Relaxed structures: Pbam Bi2Al4O9(100) on Fd-3m Ge(110)

1 cell of Bi2Al4O9(100) on 2 of Ge(110), with [001] along [001]; the film is strained by −0.3% and −1.2% in the plane and +0.8% along its normal. The learned potential PET-MAD placed the film on the substrate, for up to three pairs of terminations. DFT then relaxed up to 6 Å on each side of the interface, with the rest of the substrate held and the rest of the film rigid, and the same atoms of each slab alone.

The strained slab of Pbam Bi2Al4O9(100) alone (20 Al, 10 Bi and 45 O atoms), relaxed in r2SCAN+rVV10:
75
Lattice="0 5.658 0 -8.0016 0 0 0 0 33.6" pbc="T T F"
Bi -6.01 0.176 6.549
O -6.986 1.513 7.703
O -4.336 0.187 7.752
O -4.283 2.944 7.957
O -6.557 4.432 7.954
Al -7.166 2.949 8.628
Al -4.706 4.372 8.878
Al -4.568 1.571 8.975
O -0.694 3.164 9.335
O -5.399 0.145 9.997
O -5.867 2.862 9.959
O -3.163 1.546 10.09
O -3.301 4.323 10.089
Al -2.146 2.99 10.243
Bi -7.613 0.086 10.33
Bi -3.614 0.107 11.616
Al -6.221 2.907 11.748
O -1.465 0.082 11.812
O -7.25 1.483 11.949
O -1.629 2.926 11.911
O -7.232 4.354 11.92
Al -0.911 1.562 12.917
O -4.915 2.918 12.918
Al -0.918 4.28 12.921
O -2.562 1.507 13.908
O -2.574 4.35 13.903
O -0.354 0.085 14.016
O -0.206 2.917 13.979
Al -3.623 2.927 14.083
Bi -6.214 0.108 14.218
Bi -2.214 0.104 15.499
Al -7.623 2.93 15.635
O -4.355 0.085 15.703
O -4.206 2.918 15.739
O -6.563 1.509 15.81
O -6.573 4.351 15.811
Al -4.912 1.563 16.802
O -0.916 2.926 16.798
Al -4.92 4.28 16.797
O -3.258 1.494 17.786
O -3.269 4.336 17.787
O -5.476 0.099 17.897
O -5.626 2.925 17.858
Al -2.208 2.917 17.962
Bi -7.616 0.081 18.096
Bi -3.616 0.08 19.381
Al -6.209 2.916 19.513
O -1.476 0.099 19.579
O -1.624 2.925 19.618
O -7.26 1.494 19.691
O -7.269 4.336 19.689
Al -0.911 1.562 20.675
O -4.915 2.918 20.677
Al -0.918 4.28 20.679
O -2.588 1.49 21.663
O -0.2 2.92 21.692
O -2.592 4.353 21.662
O -0.365 0.091 21.772
Al -3.617 2.92 21.844
Bi -6.217 0.091 21.972
Bi -2.225 0.095 23.263
Al -7.677 2.918 23.364
O -6.59 1.528 23.495
O -6.596 4.314 23.497
O -4.431 0.09 23.598
O -3.981 2.921 23.619
O -1.12 2.906 24.298
Al -5.187 1.521 24.665
Al -5.191 4.319 24.662
Al -2.682 2.918 24.946
O -5.586 2.921 25.621
O -3.162 1.458 25.726
O -3.147 4.381 25.726
O -5.535 0.089 25.826
Bi -3.882 0.086 27.051
